Relaxed crystal structures

LiAgZn14 (Amm2), relaxed in r2SCAN:
{"group": "Amm2", "cell": {"a": 8.695, "b": 5.474, "c": 9.57}, "sites": [["Li", "2a", 0, 0, 0], ["Ag", "2a", 0, 0, 0.4988], ["Zn", "2b", 0.5, 0, 0.1683], ["Zn", "2b", 0.5, 0, 0.6665], ["Zn", "4c", 0.2485, 0, 0.331], ["Zn", "4c", 0.251, 0, 0.835], ["Zn", "4d", 0, 0.2437, 0.7485], ["Zn", "4e", 0.5, 0.2487, 0.4166], ["Zn", "8f", 0.253, 0.2475, 0.0838]]}

LiSc7Zn8 (Pm-3m), relaxed in r2SCAN:
{"group": "Pm-3m", "cell": {"a": 6.613}, "sites": [["Li", "1a", 0, 0, 0], ["Sc", "1b", 0.5, 0.5, 0.5], ["Sc", "3c", 0, 0.5, 0.5], ["Sc", "3d", 0.5, 0, 0], ["Zn", "8g", 0.2427, 0.2427, 0.2427]]}

LiZr6Zn7 (R-3), relaxed in r2SCAN:
{"group": "R-3", "cell": {"a": 12.326, "c": 5.724}, "sites": [["Li", "3a", 0, 0, 0], ["Zr", "18f", 0.2375, 0.192, 0.3372], ["Zn", "3b", 0, 0, 0.5], ["Zn", "18f", 0.0443, 0.2267, 0.1551]]}

LiZr7Zn8 (P4/mmm), relaxed in r2SCAN:
{"group": "P4/mmm", "cell": {"a": 9.31, "c": 3.317}, "sites": [["Li", "1a", 0, 0, 0], ["Zr", "4j", 0.2473, 0.2473, 0], ["Zr", "2f", 0, 0.5, 0], ["Zr", "1c", 0.5, 0.5, 0], ["Zn", "4m", 0.2315, 0, 0.5], ["Zn", "4o", 0.2502, 0.5, 0.5]]}

LiZr2Zn3 (R-3m), relaxed in r2SCAN:
{"group": "R-3m", "cell": {"a": 5.257, "c": 12.604}, "sites": [["Li", "3a", 0, 0, 0], ["Zr", "6c", 0, 0, 0.3763], ["Zn", "9d", 0.5, 0, 0.5]]}

LiZr4Zn7 (P2/m), relaxed in r2SCAN:
{"group": "P2/m", "cell": {"a": 5.19, "b": 5.226, "c": 7.359, "beta": 90.51}, "sites": [["Li", "1a", 0, 0, 0], ["Zr", "2m", 0.7472, 0, 0.3789], ["Zr", "2n", 0.2554, 0.5, 0.872], ["Zn", "1d", 0.5, 0, 0], ["Zn", "1h", 0.5, 0.5, 0.5], ["Zn", "1f", 0, 0.5, 0.5], ["Zn", "4o", 0.2456, 0.2491, 0.2472]]}

LiZr2Zn3 (P4332), relaxed in r2SCAN:
{"group": "P4_332", "cell": {"a": 7.381}, "sites": [["Li", "4b", 0.625, 0.625, 0.625], ["Zr", "8c", -0.0039, -0.0039, -0.0039], ["Zn", "12d", 0.125, 0.3722, 0.8778]]}

Li3Zr16Zn29 (R32), relaxed in r2SCAN:
{"group": "R32", "cell": {"a": 10.401, "c": 25.546}, "sites": [["Li", "9d", 0.2491, 0, 0], ["Zr", "6c", 0, 0, 0.0641], ["Zr", "6c", 0, 0, 0.563], ["Zr", "18f", 0.5033, 0.0008, 0.0628], ["Zr", "18f", 0.5012, 0.0002, 0.5617], ["Zn", "9d", 0.7527, 0, 0], ["Zn", "9e", 0.2499, 0, 0.5], ["Zn", "9e", 0.7509, 0, 0.5], ["Zn", "18f", 0.248, 0.4984, -0.0001], ["Zn", "18f", 0.2495, 0.4997, 0.4999], ["Zn", "6c", 0, 0, 0.25], ["Zn", "18f", 0.4985, 0.0005, 0.2503]]}
